Relaxed structures from a DFT study of Ru on Mo's site at the 1/2⟨111⟩ 71° mixed dislocation in Mo (Im-3m)

They can include metastable forms and reference structures, such as a clean host or a free molecule. Learned potentials proposed many of the starting structures, and made any amorphous part.

The defect in the dipole's cell (Mo608Ru), relaxed in PBEsol with the first 420 atoms held:
609
Lattice="37.2058 0 -0.4518 1.2365 31.0146 0.4354 0 0 8.1315" pbc="T T T"
Mo 36.503 13.11 -0.17
Mo 28.993 4.07 -0.117
Mo 36.82 4.25 -0.085
Mo 21.181 4.267 -0.144
Mo 25.13 6.333 -0.12
Mo 32.86 6.316 -0.112
Mo 17.371 6.608 -0.111
Mo 28.992 8.49 -0.117
Mo 36.648 8.634 -0.127
Mo 21.357 8.67 -0.1
Mo 32.789 10.741 -0.128
Mo 25.204 10.775 -0.101
Mo 28.992 12.929 -0.115
Mo 21.506 13.174 -0.055
Mo 13.905 9.036 0.001
Mo 17.725 11.089 -0.047
Mo 14.124 13.567 0.037
Mo 17.855 15.637 0.018
Mo 10.41 11.468 0.111
Mo 10.399 15.875 0.106
Mo 6.924 9.01 0.228
Mo 6.688 13.537 0.182
Mo 2.95 15.581 0.2
Mo 3.434 6.584 0.337
Mo 3.089 11.046 0.273
Mo 3.693 2.279 0.429
Mo 7.634 4.643 0.438
Mo 38.205 30.953 0.424
Mo 7.77 0.3 0.521
Mo 15.705 0.194 0.643
Mo 11.747 2.535 0.604
Mo 19.779 2.158 0.719
Mo 15.888 4.507 0.737
Mo 11.963 6.821 0.708
Mo 35.222 15.301 0.719
Mo 35.569 2.031 0.842
Mo 31.592 4.093 0.797
Mo 23.794 4.17 0.767
Mo 27.705 6.286 0.785
Mo 35.445 6.386 0.794
Mo 19.969 6.503 0.786
Mo 31.546 8.502 0.784
Mo 23.896 8.584 0.795
Mo 16.336 8.886 0.841
Mo 27.727 10.72 0.792
Mo 35.31 10.815 0.764
Mo 20.198 10.967 0.831
Mo 31.505 12.939 0.774
Mo 23.987 13.062 0.827
Mo 16.582 13.432 0.902
Mo 20.321 15.509 0.894
Mo 5.072 28.987 0.946
Mo 9.275 9.206 1.041
Mo 12.848 11.391 0.952
Mo 9.16 13.642 1.036
Mo 12.898 15.846 0.98
Mo 16.654 17.957 0.961
Mo 9.136 18.08 1.014
Mo 5.331 20.204 1.024
Mo 12.914 20.298 0.997
Mo 16.745 22.435 0.993
Mo 9.094 22.517 1.004
Mo 5.196 24.632 0.994
Mo 12.935 24.733 1.003
Mo 16.847 26.849 1.021
Mo 9.049 26.926 0.991
Mo 12.955 29.146 1.013
Mo 5.542 11.198 1.137
Mo 5.418 15.718 1.07
Mo 1.664 17.777 1.082
Mo 6.079 6.699 1.244
Mo 1.978 8.735 1.219
Mo 1.771 13.242 1.159
Mo 2.253 4.361 1.279
Mo 2.436 0.066 1.365
Mo 6.379 2.417 1.367
Mo 10.411 0.344 1.469
Mo 10.405 4.759 1.465
Mo 18.37 0.067 1.57
Mo 14.434 2.425 1.569
Mo 37.691 15.438 1.589
Mo 26.396 4.1 1.68
Mo 34.199 4.157 1.712
Mo 18.549 4.379 1.656
Mo 30.28 6.28 1.691
Mo 22.553 6.41 1.687
Mo 14.726 6.717 1.691
Mo 26.442 8.519 1.693
Mo 34.1 8.553 1.686
Mo 18.83 8.77 1.719
Mo 30.258 10.707 1.687
Mo 22.694 10.862 1.719
Mo 26.483 12.975 1.71
Mo 34.012 13.005 1.66
Mo 15.277 11.234 1.798
Mo 19.039 13.299 1.776
Mo 19.135 17.845 1.843
Mo 11.562 9.219 1.891
Mo 11.65 13.653 1.893
Mo 7.902 15.827 1.942
Mo 15.384 15.757 1.855
Mo 11.649 18.09 1.903
Mo 15.437 20.244 1.889
Mo 7.852 20.278 1.916
Mo 3.993 22.384 1.915
Mo 11.648 22.529 1.905
Mo 7.78 24.703 1.9
Mo 15.511 24.686 1.909
Mo 3.821 26.769 1.873
Mo 11.648 26.949 1.905
Mo 7.714 29.086 1.871
Mo 15.577 29.082 1.937
Mo 7.973 11.368 1.982
Mo 4.231 13.387 2.03
Mo 4.138 17.908 1.959
Mo 0.83 6.478 2.149
Mo 4.482 8.855 2.097
Mo 0.609 10.919 2.105
Mo 1.02 2.149 2.216
Mo 4.919 4.491 2.198
Mo 8.834 6.815 2.218
Mo 5.109 0.192 2.293
Mo 9.07 2.532 2.331
Mo 13.05 0.301 2.416
Mo 17.114 2.289 2.507
Mo 13.177 4.653 2.495
Mo 36.503 13.11 2.54
Mo 28.993 4.07 2.593
Mo 36.82 4.25 2.625
Mo 21.181 4.267 2.567
Mo 25.13 6.333 2.59
Mo 32.86 6.316 2.599
Mo 17.371 6.608 2.6
Mo 28.992 8.49 2.594
Mo 36.648 8.634 2.584
Mo 21.357 8.67 2.61
Mo 32.789 10.741 2.583
Mo 25.204 10.775 2.61
Mo 28.992 12.929 2.596
Mo 13.905 9.036 2.712
Mo 17.725 11.089 2.663
Mo 21.506 13.174 2.656
Mo 14.124 13.567 2.748
Mo 17.855 15.637 2.729
Mo 2.414 28.87 2.735
Mo 10.41 11.467 2.822
Mo 10.399 15.875 2.816
Mo 6.629 18.014 2.839
Mo 14.158 18.044 2.789
Mo 2.826 20.1 2.846
Mo 17.947 20.157 2.78
Mo 10.383 20.311 2.812
Mo 6.541 22.465 2.813
Mo 14.199 22.5 2.805
Mo 2.604 24.541 2.802
Mo 10.36 24.739 2.807
Mo 6.441 26.862 2.786
Mo 14.244 26.919 2.819
Mo 10.339 29.147 2.796
Mo 6.924 9.01 2.939
Mo 6.688 13.537 2.893
Mo 2.95 15.581 2.911
Mo 18.212 28.98 2.86
Mo 3.434 6.584 3.047
Mo 3.089 11.046 2.983
Mo 3.693 2.279 3.139
Mo 7.634 4.643 3.148
Mo 38.205 30.953 3.135
Mo 7.77 0.3 3.232
Mo 11.747 2.535 3.315
Mo 15.705 0.194 3.353
Mo 19.779 2.158 3.43
Mo 15.888 4.507 3.448
Mo 11.963 6.821 3.419
Mo 35.222 15.301 3.429
Mo 31.592 4.093 3.508
Mo 23.794 4.17 3.477
Mo 27.705 6.286 3.495
Mo 35.445 6.386 3.505
Mo 19.969 6.503 3.497
Mo 31.546 8.502 3.495
Mo 23.896 8.584 3.505
Mo 27.727 10.72 3.502
Mo 35.31 10.815 3.475
Mo 20.198 10.967 3.542
Mo 31.505 12.939 3.485
Mo 23.987 13.062 3.537
Mo 35.569 2.031 3.553
Mo 16.336 8.886 3.552
Mo 16.582 13.432 3.612
Mo 20.321 15.509 3.605
Mo 12.848 11.391 3.662
Mo 9.16 13.642 3.746
Mo 12.898 15.846 3.691
Mo 16.654 17.957 3.672
Mo 9.136 18.08 3.725
Mo 5.331 20.204 3.735
Mo 12.914 20.298 3.707
Mo 16.745 22.435 3.704
Mo 9.094 22.517 3.714
Mo 5.196 24.632 3.704
Mo 12.935 24.733 3.714
Mo 16.847 26.849 3.732
Mo 9.049 26.926 3.701
Mo 5.072 28.987 3.657
Mo 12.955 29.146 3.724
Mo 9.274 9.205 3.752
Mo 5.542 11.198 3.848
Mo 5.418 15.718 3.78
Mo 1.664 17.777 3.792
Mo 1.978 8.735 3.929
Mo 1.771 13.242 3.869
Mo 2.253 4.361 3.99
Mo 6.079 6.699 3.954
Mo 2.436 0.066 4.075
Mo 6.379 2.417 4.078
Mo 10.411 0.344 4.179
Mo 10.405 4.759 4.176
Mo 18.37 0.067 4.28
Mo 14.434 2.425 4.279
Mo 37.691 15.438 4.299
Mo 26.396 4.1 4.39
Mo 34.199 4.157 4.423
Mo 18.549 4.379 4.367
Mo 30.28 6.28 4.402
Mo 22.553 6.41 4.398
Mo 14.726 6.717 4.402
Mo 26.442 8.519 4.404
Mo 34.1 8.553 4.396
Mo 18.83 8.77 4.429
Mo 30.258 10.707 4.397
Mo 22.694 10.862 4.429
Mo 26.483 12.975 4.42
Mo 34.012 13.005 4.37
Mo 15.277 11.234 4.509
Mo 19.039 13.299 4.487
Mo 11.562 9.219 4.602
Mo 11.65 13.653 4.603
Mo 15.384 15.757 4.565
Mo 19.135 17.845 4.553
Mo 11.649 18.09 4.613
Mo 15.437 20.244 4.6
Mo 7.852 20.278 4.627
Mo 3.993 22.384 4.626
Mo 11.648 22.529 4.616
Mo 7.78 24.703 4.61
Mo 15.511 24.686 4.619
Mo 3.821 26.769 4.584
Mo 11.648 26.949 4.616
Mo 7.714 29.086 4.581
Mo 15.577 29.082 4.647
Mo 7.973 11.368 4.693
Mo 4.231 13.387 4.741
Mo 7.902 15.827 4.653
Mo 4.138 17.908 4.669
Mo 4.482 8.855 4.808
Mo 0.609 10.919 4.816
Mo 1.02 2.149 4.926
Mo 4.919 4.491 4.909
Mo 0.83 6.478 4.86
Mo 8.834 6.815 4.928
Mo 5.109 0.192 5.004
Mo 9.07 2.532 5.041
Mo 13.05 0.301 5.126
Mo 17.114 2.289 5.218
Mo 13.177 4.653 5.205
Mo 28.993 4.07 5.304
Mo 36.82 4.25 5.336
Mo 21.181 4.267 5.277
Mo 25.13 6.333 5.301
Mo 32.86 6.316 5.309
Mo 17.371 6.608 5.31
Mo 28.992 8.49 5.304
Mo 36.648 8.634 5.294
Mo 21.357 8.67 5.321
Mo 32.788 10.741 5.293
Mo 25.204 10.775 5.32
Mo 28.992 12.929 5.307
Mo 36.503 13.11 5.251
Mo 13.905 9.036 5.422
Mo 17.725 11.089 5.374
Mo 21.506 13.174 5.366
Mo 17.855 15.637 5.439
Mo 2.414 28.87 5.445
Mo 10.41 11.467 5.532
Mo 14.124 13.567 5.459
Mo 10.399 15.875 5.527
Mo 14.158 18.044 5.5
Mo 17.947 20.157 5.49
Mo 10.383 20.311 5.522
Mo 6.541 22.465 5.524
Mo 14.199 22.5 5.516
Mo 2.604 24.541 5.512
Mo 10.36 24.739 5.518
Mo 6.441 26.862 5.497
Mo 14.244 26.919 5.529
Mo 10.339 29.147 5.507
Mo 6.924 9.01 5.649
Mo 6.688 13.537 5.603
Mo 2.95 15.581 5.621
Mo 6.629 18.014 5.55
Mo 2.826 20.1 5.556
Mo 18.212 28.98 5.57
Mo 3.089 11.046 5.694
Mo 3.693 2.279 5.85
Mo 3.434 6.584 5.758
Mo 38.205 30.953 5.845
Mo 7.77 0.3 5.942
Mo 7.634 4.642 5.859
Mo 11.747 2.535 6.025
Mo 15.705 0.194 6.064
Mo 19.779 2.158 6.14
Mo 11.963 6.821 6.129
Mo 35.222 15.301 6.14
Mo 31.592 4.093 6.218
Mo 23.794 4.17 6.188
Mo 15.888 4.507 6.158
Mo 27.705 6.286 6.206
Mo 35.445 6.386 6.215
Mo 19.969 6.503 6.207
Mo 31.546 8.502 6.205
Mo 23.896 8.584 6.216
Mo 27.727 10.72 6.213
Mo 35.31 10.815 6.185
Mo 31.505 12.939 6.195
Mo 23.987 13.062 6.248
Mo 35.569 2.031 6.263
Mo 16.336 8.886 6.262
Mo 20.198 10.967 6.252
Mo 16.582 13.432 6.323
Mo 20.321 15.509 6.315
Mo 12.848 11.39 6.373
Mo 12.898 15.846 6.401
Mo 16.654 17.957 6.382
Mo 9.136 18.08 6.435
Mo 5.331 20.204 6.445
Mo 12.914 20.298 6.418
Mo 16.745 22.435 6.415
Mo 9.094 22.517 6.425
Mo 5.196 24.632 6.415
Mo 12.935 24.733 6.424
Mo 16.847 26.849 6.442
Mo 9.049 26.926 6.412
Mo 5.072 28.987 6.367
Mo 12.955 29.146 6.434
Mo 9.274 9.206 6.463
Mo 9.16 13.642 6.457
Mo 5.418 15.718 6.491
Mo 1.664 17.777 6.503
Mo 1.978 8.735 6.64
Mo 5.542 11.198 6.558
Mo 1.771 13.242 6.58
Mo 2.253 4.361 6.7
Mo 6.079 6.699 6.665
Mo 2.436 0.066 6.786
Mo 6.379 2.417 6.789
Mo 10.411 0.344 6.89
Mo 10.405 4.758 6.887
Mo 18.37 0.067 6.991
Mo 14.434 2.425 6.99
Mo 37.691 15.438 7.009
Mo 26.396 4.1 7.101
Mo 34.199 4.157 7.134
Mo 18.549 4.379 7.078
Mo 30.28 6.28 7.113
Mo 22.553 6.41 7.109
Mo 14.726 6.717 7.113
Mo 26.442 8.519 7.115
Mo 34.1 8.553 7.107
Mo 18.83 8.77 7.14
Mo 30.258 10.707 7.108
Mo 22.694 10.862 7.14
Mo 26.483 12.975 7.131
Mo 34.012 13.005 7.081
Mo 15.277 11.234 7.22
Mo 19.039 13.299 7.198
Mo 11.562 9.219 7.313
Mo 11.65 13.653 7.314
Mo 15.384 15.757 7.276
Mo 19.135 17.845 7.264
Mo 11.649 18.09 7.324
Mo 15.437 20.244 7.311
Mo 7.852 20.278 7.338
Mo 3.993 22.384 7.337
Mo 11.648 22.529 7.327
Mo 7.78 24.703 7.321
Mo 15.511 24.686 7.33
Mo 3.821 26.769 7.295
Mo 11.648 26.949 7.327
Mo 7.714 29.086 7.292
Mo 7.973 11.368 7.404
Mo 7.902 15.827 7.364
Mo 4.138 17.908 7.38
Mo 15.577 29.082 7.358
Mo 4.482 8.855 7.519
Mo 0.609 10.919 7.527
Mo 4.231 13.387 7.452
Mo 1.02 2.149 7.637
Mo 4.919 4.491 7.62
Mo 0.83 6.478 7.571
Mo 8.834 6.815 7.639
Mo 5.109 0.192 7.715
Mo 13.05 0.301 7.837
Mo 9.07 2.532 7.752
Mo 17.114 2.289 7.929
Mo 13.177 4.653 7.916
Mo 14.158 18.044 8.211
Mo 17.947 20.157 8.201
Mo 10.383 20.311 8.233
Mo 6.541 22.465 8.235
Mo 14.199 22.5 8.227
Mo 2.604 24.541 8.223
Mo 10.36 24.739 8.229
Mo 6.441 26.862 8.208
Mo 14.244 26.919 8.24
Mo 2.414 28.87 8.156
Mo 10.339 29.147 8.218
Mo 6.629 18.014 8.261
Mo 2.826 20.1 8.267
Mo 18.212 28.98 8.281
Mo 32.737 15.196 -0.156
Mo 25.065 1.933 -0.145
Mo 32.926 1.933 -0.081
Mo 25.258 15.261 -0.069
Mo 21.602 17.718 0.01
Mo 25.355 19.767 -0.018
Mo 21.808 22.248 0.069
Mo 25.954 24.273 0.107
Mo 22.101 26.636 0.136
Mo 26.219 28.579 0.236
Mo 22.275 30.948 0.222
Mo 30.281 26.287 0.326
Mo 30.23 30.675 0.326
Mo 34.266 28.605 0.424
Mo 34.559 24.322 0.548
Mo 35.092 19.825 0.648
Mo 31.478 17.385 0.748
Mo 31.343 21.817 0.729
Mo 27.684 1.873 0.778
Mo 27.744 15.174 0.805
Mo 27.794 19.648 0.829
Mo 24.058 17.581 0.885
Mo 24.299 22.123 0.938
Mo 20.441 20.051 0.956
Mo 1.456 22.283 1.022
Mo 20.675 24.516 1.001
Mo 1.183 26.657 0.961
Mo 24.772 26.495 1.06
Mo 20.866 28.858 1.072
Ru 28.924 24.268 1.168
Mo 28.901 28.467 1.198
Mo 24.938 30.82 1.152
Mo 32.875 30.725 1.272
Mo 33.012 26.38 1.356
Mo 36.949 28.741 1.361
Mo 37.549 19.973 1.515
Mo 37.209 24.434 1.452
Mo 22.43 2.035 1.642
Mo 33.95 17.486 1.603
Mo 33.701 22.015 1.553
Mo 30.3 1.873 1.705
Mo 30.241 15.148 1.68
Mo 26.518 17.452 1.745
Mo 30.214 19.581 1.665
Mo 22.785 15.379 1.768
Mo 22.912 19.925 1.832
Mo 26.72 21.969 1.765
Mo 19.284 22.35 1.888
Mo 23.281 24.406 1.901
Mo 19.463 26.752 1.933
Mo 27.467 26.35 2.036
Mo 23.535 28.721 1.999
Mo 27.594 30.711 2.092
Mo 31.578 28.493 2.174
Mo 35.534 30.828 2.207
Mo 31.818 24.19 2.299
Mo 35.725 26.529 2.302
Mo 36.153 22.165 2.399
Mo 36.408 17.634 2.468
Mo 32.66 19.657 2.51
Mo 25.064 1.934 2.565
Mo 32.928 1.935 2.63
Mo 32.737 15.197 2.554
Mo 25.258 15.262 2.642
Mo 28.991 17.373 2.598
Mo 29.074 21.888 2.583
Mo 21.601 17.718 2.721
Mo 25.36 19.78 2.693
Mo 21.81 22.248 2.778
Mo 25.935 24.291 2.814
Mo 18.09 24.61 2.812
Mo 22.099 26.636 2.846
Mo 26.209 28.592 2.945
Mo 22.275 30.949 2.933
Mo 30.231 30.674 3.036
Mo 30.253 26.264 3.051
Mo 34.264 28.604 3.135
Mo 34.572 24.32 3.257
Mo 35.092 19.825 3.358
Mo 27.684 1.872 3.489
Mo 27.743 15.175 3.515
Mo 31.477 17.385 3.456
Mo 27.79 19.635 3.535
Mo 31.352 21.815 3.452
Mo 24.058 17.581 3.592
Mo 20.441 20.051 3.666
Mo 24.301 22.124 3.651
Mo 1.455 22.283 3.732
Mo 20.675 24.516 3.712
Mo 1.184 26.657 3.672
Mo 28.661 24.218 3.847
Mo 24.766 26.498 3.775
Mo 20.867 28.858 3.782
Mo 28.902 28.478 3.907
Mo 24.942 30.815 3.863
Mo 32.874 30.723 3.981
Mo 33.011 26.376 4.063
Mo 36.951 28.741 4.071
Mo 37.549 19.973 4.226
Mo 37.208 24.434 4.163
Mo 33.949 17.486 4.314
Mo 33.708 22.013 4.265
Mo 30.301 1.872 4.416
Mo 22.431 2.035 4.353
Mo 30.241 15.149 4.391
Mo 30.221 19.565 4.372
Mo 22.785 15.38 4.479
Mo 26.518 17.452 4.454
Mo 22.913 19.925 4.541
Mo 26.73 21.974 4.476
Mo 19.284 22.349 4.598
Mo 23.278 24.407 4.608
Mo 19.463 26.752 4.644
Mo 27.474 26.357 4.742
Mo 23.535 28.721 4.712
Mo 27.593 30.713 4.803
Mo 31.574 28.487 4.883
Mo 35.532 30.827 4.918
Mo 31.825 24.202 5.005
Mo 35.727 26.53 5.014
Mo 36.155 22.163 5.111
Mo 36.408 17.633 5.178
Mo 32.661 19.656 5.223
Mo 25.065 1.933 5.276
Mo 32.927 1.935 5.34
Mo 32.737 15.195 5.265
Mo 28.992 17.369 5.31
Mo 29.064 21.794 5.301
Mo 25.258 15.26 5.353
Mo 21.601 17.718 5.432
Mo 25.357 19.77 5.4
Mo 21.805 22.248 5.488
Mo 25.922 24.291 5.537
Mo 18.09 24.61 5.522
Mo 22.099 26.634 5.557
Mo 22.276 30.947 5.643
Mo 26.222 28.573 5.661
Mo 30.231 30.675 5.746
Mo 30.245 26.255 5.759
Mo 34.266 28.604 5.843
Mo 34.564 24.321 5.969
Mo 35.093 19.823 6.069
Mo 27.685 1.872 6.2
Mo 27.744 15.175 6.226
Mo 31.477 17.385 6.169
Mo 27.793 19.626 6.25
Mo 31.349 21.824 6.164
Mo 24.059 17.58 6.303
Mo 20.441 20.051 6.376
Mo 24.292 22.123 6.358
Mo 1.455 22.283 6.443
Mo 20.673 24.515 6.423
Mo 1.183 26.657 6.382
Mo 28.715 24.182 6.524
Mo 24.772 26.493 6.492
Mo 20.865 28.858 6.493
Mo 28.899 28.48 6.619
Mo 24.94 30.817 6.574
Mo 32.872 30.718 6.692
Mo 33.017 26.381 6.775
Mo 36.95 28.741 6.782
Mo 37.549 19.973 6.936
Mo 37.206 24.434 6.874
Mo 33.95 17.486 7.025
Mo 33.707 22.014 6.975
Mo 30.302 1.873 7.125
Mo 22.43 2.036 7.062
Mo 30.242 15.148 7.102
Mo 30.222 19.565 7.092
Mo 22.785 15.379 7.19
Mo 26.519 17.451 7.167
Mo 26.704 21.939 7.169
Mo 22.911 19.923 7.252
Mo 19.284 22.35 7.31
Mo 23.277 24.407 7.324
Mo 19.463 26.752 7.354
Mo 23.537 28.721 7.42
Mo 27.512 26.323 7.476
Mo 27.593 30.711 7.514
Mo 31.583 28.5 7.59
Mo 35.534 30.828 7.628
Mo 31.81 24.205 7.718
Mo 35.725 26.529 7.724
Mo 36.153 22.164 7.822
Mo 36.408 17.633 7.889
Mo 32.661 19.658 7.932
Mo 28.991 17.373 8.023
Mo 29.022 21.878 8.021
Mo 18.09 24.61 8.233
